Relaxed structures from a DFT study of AlH(hfac) adsorbed on Al-terminated θ-CuAl2(001)

They can include metastable forms and reference structures, such as a clean host or a free molecule. Learned potentials proposed many of the starting structures, and made any amorphous part.

A slab (Al81C5Cu30F6H2O2), relaxed in rev-vdW-DF2 with the first 60 atoms held:
126
Lattice="13.5152 0 0 0 13.5152 0 0 0 25" pbc="T T F"
Al 2.275 0.068 6
Al 5.474 0.428 6
Al 13.447 2.275 6
Al 3.131 2.635 6
Al 7.681 2.771 6
Al 10.88 3.131 6
Al 5.338 4.978 6
Al 8.537 5.338 6
Al 13.087 5.474 6
Al 2.771 5.834 6
Al 10.744 7.681 6
Al 0.428 8.041 6
Al 4.978 8.177 6
Al 8.177 8.537 6
Al 2.635 10.384 6
Al 5.834 10.744 6
Al 10.384 10.88 6
Al 0.068 11.24 6
Al 8.041 13.087 6
Al 11.24 13.447 6
Cu 0 0 7.218
Cu 9.461 1.352 7.218
Cu 5.406 2.703 7.218
Cu 1.352 4.055 7.218
Cu 10.812 5.406 7.218
Cu 6.758 6.758 7.218
Cu 2.703 8.109 7.218
Cu 12.164 9.461 7.218
Cu 8.109 10.812 7.218
Cu 4.055 12.164 7.218
Al 3.987 0.924 8.435
Al 7.186 1.284 8.435
Al 11.736 1.419 8.435
Al 1.419 1.779 8.435
Al 9.393 3.627 8.435
Al 12.591 3.987 8.435
Al 3.627 4.122 8.435
Al 6.826 4.482 8.435
Al 1.284 6.33 8.435
Al 4.482 6.69 8.435
Al 9.033 6.826 8.435
Al 12.232 7.186 8.435
Al 6.69 9.033 8.435
Al 9.889 9.393 8.435
Al 0.924 9.529 8.435
Al 4.122 9.889 8.435
Al 12.096 11.736 8.435
Al 1.779 12.096 8.435
Al 6.33 12.232 8.435
Al 9.529 12.591 8.435
Cu 0 0 9.653
Cu 9.461 1.352 9.653
Cu 5.406 2.703 9.653
Cu 1.352 4.055 9.653
Cu 10.812 5.406 9.653
Cu 6.758 6.758 9.653
Cu 2.703 8.109 9.653
Cu 12.164 9.461 9.653
Cu 8.109 10.812 9.653
Cu 4.055 12.164 9.653
Al 2.275 0.088 10.801
Al 5.486 0.402 10.776
Al 13.459 2.288 10.816
Al 3.133 2.611 10.808
Al 10.929 3.119 10.768
Al 5.339 4.973 10.787
Al 8.496 5.308 10.793
Al 13.111 5.515 10.788
Al 2.806 5.826 10.819
Al 10.739 7.71 10.785
Al 0.432 8.038 10.818
Al 4.987 8.191 10.807
Al 8.207 8.53 10.782
Al 2.61 10.383 10.806
Al 5.821 10.714 10.767
Al 10.401 10.904 10.795
Al 0.084 11.244 10.809
Al 8.016 13.089 10.819
Al 11.224 13.452 10.843
Al 7.663 2.763 10.927
Cu 13.511 0.017 12.131
Cu 5.421 2.684 12.15
Cu 1.366 4.064 12.126
Cu 10.836 5.469 12.086
Cu 6.778 6.755 12.121
Cu 2.71 8.102 12.137
Cu 12.188 9.484 12.111
Cu 8.122 10.779 12.085
Cu 4.021 12.139 12.089
Cu 9.421 1.363 12.247
Al 9.342 3.807 12.9
Al 9.077 6.954 13.003
Al 3.949 0.891 13.068
Al 6.989 1.032 13.108
Al 11.821 1.568 13.054
Al 1.491 1.769 13.092
Al 3.634 4.147 13.08
Al 12.596 4.054 13.094
Al 1.211 6.351 13.08
Al 4.48 6.665 13.078
Al 12.257 7.222 13.099
Al 6.674 9.037 13.075
Al 9.921 9.406 13.103
Al 0.95 9.591 13.087
Al 4.182 9.868 13.072
Al 12.062 11.761 13.084
Al 1.766 12.08 13.094
Al 6.269 12.056 13.09
Al 9.56 12.5 13.088
Al 6.465 4.623 13.309
Al 9.267 1.712 14.731
O 8.818 3.559 14.683
O 7.471 1.246 14.972
C 7.558 4.182 15.118
F 8.841 6.214 15.368
C 6.688 1.958 15.86
C 6.705 3.296 15.934
F 4.995 0.295 16.002
H 10.13 1.298 15.993
C 7.937 5.372 15.985
F 6.849 6.12 16.29
H 6.031 3.781 16.642
C 5.841 1.083 16.739
F 8.529 5.022 17.152
F 6.602 0.235 17.472
F 5.076 1.803 17.587

A slab (Al81C5Cu30F6H2O2), relaxed in rev-vdW-DF2 with the first 60 atoms held:
126
Lattice="13.5152 0 0 0 13.5152 0 0 0 25" pbc="T T F"
Al 2.275 0.068 6
Al 5.474 0.428 6
Al 13.447 2.275 6
Al 3.131 2.635 6
Al 7.681 2.771 6
Al 10.88 3.131 6
Al 5.338 4.978 6
Al 8.537 5.338 6
Al 13.087 5.474 6
Al 2.771 5.834 6
Al 10.744 7.681 6
Al 0.428 8.041 6
Al 4.978 8.177 6
Al 8.177 8.537 6
Al 2.635 10.384 6
Al 5.834 10.744 6
Al 10.384 10.88 6
Al 0.068 11.24 6
Al 8.041 13.087 6
Al 11.24 13.447 6
Cu 0 0 7.218
Cu 9.461 1.352 7.218
Cu 5.406 2.703 7.218
Cu 1.352 4.055 7.218
Cu 10.812 5.406 7.218
Cu 6.758 6.758 7.218
Cu 2.703 8.109 7.218
Cu 12.164 9.461 7.218
Cu 8.109 10.812 7.218
Cu 4.055 12.164 7.218
Al 3.987 0.924 8.435
Al 7.186 1.284 8.435
Al 11.736 1.419 8.435
Al 1.419 1.779 8.435
Al 9.393 3.627 8.435
Al 12.591 3.987 8.435
Al 3.627 4.122 8.435
Al 6.826 4.482 8.435
Al 1.284 6.33 8.435
Al 4.482 6.69 8.435
Al 9.033 6.826 8.435
Al 12.232 7.186 8.435
Al 6.69 9.033 8.435
Al 9.889 9.393 8.435
Al 0.924 9.529 8.435
Al 4.122 9.889 8.435
Al 12.096 11.736 8.435
Al 1.779 12.096 8.435
Al 6.33 12.232 8.435
Al 9.529 12.591 8.435
Cu 0 0 9.653
Cu 9.461 1.352 9.653
Cu 5.406 2.703 9.653
Cu 1.352 4.055 9.653
Cu 10.812 5.406 9.653
Cu 6.758 6.758 9.653
Cu 2.703 8.109 9.653
Cu 12.164 9.461 9.653
Cu 8.109 10.812 9.653
Cu 4.055 12.164 9.653
Al 2.269 0.091 10.815
Al 5.476 0.436 10.802
Al 13.391 2.292 10.762
Al 3.131 2.62 10.811
Al 7.709 2.797 10.764
Al 8.544 5.317 10.784
Al 13.083 5.492 10.799
Al 2.808 5.83 10.801
Al 10.723 7.685 10.816
Al 0.406 8.029 10.811
Al 4.984 8.176 10.809
Al 8.184 8.52 10.819
Al 2.591 10.399 10.806
Al 5.813 10.711 10.804
Al 10.38 10.907 10.826
Al 0.044 11.247 10.847
Al 8.003 13.102 10.754
Al 11.23 13.431 10.847
Al 10.847 3.119 10.87
Al 5.36 4.973 10.866
Cu 13.495 0.005 12.121
Cu 9.473 1.31 12.083
Cu 5.429 2.73 12.138
Cu 1.376 4.068 12.106
Cu 6.771 6.698 12.149
Cu 2.688 8.119 12.118
Cu 12.13 9.473 12.14
Cu 8.074 10.798 12.13
Cu 4.032 12.174 12.129
Cu 10.781 5.357 12.162
Al 12.616 3.927 12.999
Al 7.198 4.352 13.035
Al 6.305 12.339 13.011
Al 3.921 0.968 13.086
Al 7.199 1.309 13.053
Al 11.782 1.443 13.142
Al 1.412 1.789 13.078
Al 3.647 4.179 13.09
Al 1.226 6.353 13.069
Al 4.461 6.671 13.097
Al 9.043 6.833 13.109
Al 12.249 7.165 13.086
Al 6.631 8.992 13.09
Al 9.841 9.326 13.085
Al 0.911 9.575 13.088
Al 4.165 9.874 13.072
Al 11.913 11.779 13.067
Al 1.746 12.058 13.09
Al 9.148 12.667 13.263
Al 9.678 3.37 13.506
O 11.284 1.233 14.956
O 9.282 12.924 15.175
C 10.31 2.262 15.332
Al 11.155 12.929 15.345
C 8.62 0.438 15.835
C 9.08 1.705 15.918
F 12.148 3.705 15.909
F 6.723 12.516 16.047
C 10.978 3.171 16.357
H 8.479 2.401 16.506
F 10.157 4.209 16.674
C 7.466 13.469 16.676
H 11.628 12.55 16.808
F 6.634 0.962 17.022
F 11.282 2.533 17.519
F 7.915 12.894 17.824

A slab (Al81C5Cu30F6H2O2), relaxed in rev-vdW-DF2 with the first 60 atoms held:
126
Lattice="13.5152 0 0 0 13.5152 0 0 0 25" pbc="T T F"
Al 2.275 0.068 6
Al 5.474 0.428 6
Al 13.447 2.275 6
Al 3.131 2.635 6
Al 7.681 2.771 6
Al 10.88 3.131 6
Al 5.338 4.978 6
Al 8.537 5.338 6
Al 13.087 5.474 6
Al 2.771 5.834 6
Al 10.744 7.681 6
Al 0.428 8.041 6
Al 4.978 8.177 6
Al 8.177 8.537 6
Al 2.635 10.384 6
Al 5.834 10.744 6
Al 10.384 10.88 6
Al 0.068 11.24 6
Al 8.041 13.087 6
Al 11.24 13.447 6
Cu 0 0 7.218
Cu 9.461 1.352 7.218
Cu 5.406 2.703 7.218
Cu 1.352 4.055 7.218
Cu 10.812 5.406 7.218
Cu 6.758 6.758 7.218
Cu 2.703 8.109 7.218
Cu 12.164 9.461 7.218
Cu 8.109 10.812 7.218
Cu 4.055 12.164 7.218
Al 3.987 0.924 8.435
Al 7.186 1.284 8.435
Al 11.736 1.419 8.435
Al 1.419 1.779 8.435
Al 9.393 3.627 8.435
Al 12.591 3.987 8.435
Al 3.627 4.122 8.435
Al 6.826 4.482 8.435
Al 1.284 6.33 8.435
Al 4.482 6.69 8.435
Al 9.033 6.826 8.435
Al 12.232 7.186 8.435
Al 6.69 9.033 8.435
Al 9.889 9.393 8.435
Al 0.924 9.529 8.435
Al 4.122 9.889 8.435
Al 12.096 11.736 8.435
Al 1.779 12.096 8.435
Al 6.33 12.232 8.435
Al 9.529 12.591 8.435
Cu 0 0 9.653
Cu 9.461 1.352 9.653
Cu 5.406 2.703 9.653
Cu 1.352 4.055 9.653
Cu 10.812 5.406 9.653
Cu 6.758 6.758 9.653
Cu 2.703 8.109 9.653
Cu 12.164 9.461 9.653
Cu 8.109 10.812 9.653
Cu 4.055 12.164 9.653
Al 2.269 0.091 10.815
Al 5.476 0.436 10.801
Al 13.39 2.292 10.763
Al 3.131 2.62 10.811
Al 7.709 2.797 10.764
Al 8.543 5.317 10.783
Al 13.083 5.492 10.799
Al 2.807 5.83 10.801
Al 10.723 7.685 10.816
Al 0.406 8.029 10.811
Al 4.983 8.176 10.809
Al 8.184 8.52 10.819
Al 2.591 10.399 10.806
Al 5.813 10.711 10.803
Al 10.38 10.907 10.826
Al 0.043 11.247 10.848
Al 8.002 13.101 10.754
Al 11.23 13.431 10.848
Al 10.847 3.119 10.87
Al 5.359 4.973 10.866
Cu 13.495 0.006 12.121
Cu 9.473 1.31 12.083
Cu 5.43 2.729 12.137
Cu 1.376 4.068 12.106
Cu 6.771 6.698 12.148
Cu 2.688 8.119 12.118
Cu 12.129 9.473 12.14
Cu 8.073 10.797 12.13
Cu 4.032 12.173 12.128
Cu 10.78 5.356 12.162
Al 12.616 3.926 12.999
Al 7.198 4.352 13.035
Al 6.305 12.338 13.011
Al 3.922 0.968 13.086
Al 7.198 1.307 13.053
Al 11.782 1.443 13.143
Al 1.413 1.789 13.078
Al 3.647 4.179 13.09
Al 1.226 6.353 13.069
Al 4.461 6.67 13.097
Al 9.043 6.832 13.108
Al 12.248 7.165 13.086
Al 6.631 8.992 13.09
Al 9.84 9.326 13.085
Al 0.91 9.575 13.087
Al 4.164 9.873 13.072
Al 11.915 11.778 13.069
Al 1.746 12.058 13.09
Al 9.151 12.665 13.26
Al 9.676 3.369 13.505
O 11.283 1.235 14.957
O 9.283 12.923 15.171
C 10.307 2.261 15.333
Al 11.154 12.931 15.348
C 8.617 0.435 15.828
C 9.077 1.702 15.915
F 12.142 3.707 15.911
F 6.741 12.488 16.041
C 10.973 3.171 16.358
H 8.475 2.4 16.501
F 10.149 4.208 16.674
C 7.457 13.466 16.662
H 11.618 12.553 16.814
F 6.604 0.954 16.973
F 11.277 2.533 17.52
F 7.894 12.924 17.83

A slab (Al81C5Cu30F6H2O2), relaxed in rev-vdW-DF2 with the first 60 atoms held:
126
Lattice="13.5152 0 0 0 13.5152 0 0 0 25" pbc="T T F"
Al 2.275 0.068 6
Al 5.474 0.428 6
Al 13.447 2.275 6
Al 3.131 2.635 6
Al 7.681 2.771 6
Al 10.88 3.131 6
Al 5.338 4.978 6
Al 8.537 5.338 6
Al 13.087 5.474 6
Al 2.771 5.834 6
Al 10.744 7.681 6
Al 0.428 8.041 6
Al 4.978 8.177 6
Al 8.177 8.537 6
Al 2.635 10.384 6
Al 5.834 10.744 6
Al 10.384 10.88 6
Al 0.068 11.24 6
Al 8.041 13.087 6
Al 11.24 13.447 6
Cu 0 0 7.218
Cu 9.461 1.352 7.218
Cu 5.406 2.703 7.218
Cu 1.352 4.055 7.218
Cu 10.812 5.406 7.218
Cu 6.758 6.758 7.218
Cu 2.703 8.109 7.218
Cu 12.164 9.461 7.218
Cu 8.109 10.812 7.218
Cu 4.055 12.164 7.218
Al 3.987 0.924 8.435
Al 7.186 1.284 8.435
Al 11.736 1.419 8.435
Al 1.419 1.779 8.435
Al 9.393 3.627 8.435
Al 12.591 3.987 8.435
Al 3.627 4.122 8.435
Al 6.826 4.482 8.435
Al 1.284 6.33 8.435
Al 4.482 6.69 8.435
Al 9.033 6.826 8.435
Al 12.232 7.186 8.435
Al 6.69 9.033 8.435
Al 9.889 9.393 8.435
Al 0.924 9.529 8.435
Al 4.122 9.889 8.435
Al 12.096 11.736 8.435
Al 1.779 12.096 8.435
Al 6.33 12.232 8.435
Al 9.529 12.591 8.435
Cu 0 0 9.653
Cu 9.461 1.352 9.653
Cu 5.406 2.703 9.653
Cu 1.352 4.055 9.653
Cu 10.812 5.406 9.653
Cu 6.758 6.758 9.653
Cu 2.703 8.109 9.653
Cu 12.164 9.461 9.653
Cu 8.109 10.812 9.653
Cu 4.055 12.164 9.653
Al 11.226 13.423 10.746
Al 2.26 0.097 10.81
Al 5.454 0.437 10.845
Al 3.115 2.607 10.796
Al 7.705 2.783 10.801
Al 5.366 4.967 10.847
Al 8.559 5.297 10.798
Al 13.104 5.506 10.759
Al 2.823 5.819 10.786
Al 10.735 7.668 10.824
Al 0.432 8.041 10.819
Al 4.986 8.174 10.821
Al 8.201 8.506 10.815
Al 2.623 10.401 10.816
Al 5.817 10.728 10.816
Al 10.38 10.879 10.801
Al 0.098 11.25 10.812
Al 7.99 13.103 10.78
Al 13.423 2.288 10.924
Al 10.892 3.113 10.921
Cu 9.443 1.344 12.104
Cu 5.424 2.703 12.132
Cu 1.368 4.054 12.084
Cu 10.842 5.368 12.129
Cu 6.776 6.713 12.134
Cu 2.713 8.117 12.127
Cu 12.169 9.441 12.138
Cu 8.082 10.77 12.116
Cu 4.05 12.189 12.132
Cu 13.495 0.068 12.188
Al 7.097 4.382 13.04
Al 1.265 6.343 13.039
Al 12.014 11.703 13.023
Al 9.476 12.524 13.035
Al 3.793 0.996 13.056
Al 7.184 1.268 13.11
Al 3.646 4.143 13.068
Al 4.468 6.621 13.087
Al 9.051 6.782 13.116
Al 12.29 7.151 13.087
Al 6.631 9 13.08
Al 9.855 9.289 13.079
Al 0.966 9.635 13.076
Al 4.166 9.896 13.084
Al 1.782 12.139 13.122
Al 6.352 12.296 13.074
Al 12.69 4.117 13.164
Al 11.478 0.89 13.332
Al 1.338 1.911 13.404
Al 9.623 3.54 13.445
O 12.8 3.39 14.892
O 11.441 1.108 15.213
C 0.474 2.595 15.256
Al 11.06 2.962 15.531
F 1.63 4.685 15.582
C 12.526 0.682 15.974
C 0.163 1.367 16.014
F 12.027 11.863 16.014
C 1.35 3.476 16.139
F 2.54 2.865 16.395
H 0.962 0.981 16.65
C 12.253 12.973 16.796
H 10.95 3.149 17.104
F 0.776 3.748 17.342
F 13.286 12.67 17.609
F 11.143 13.124 17.556
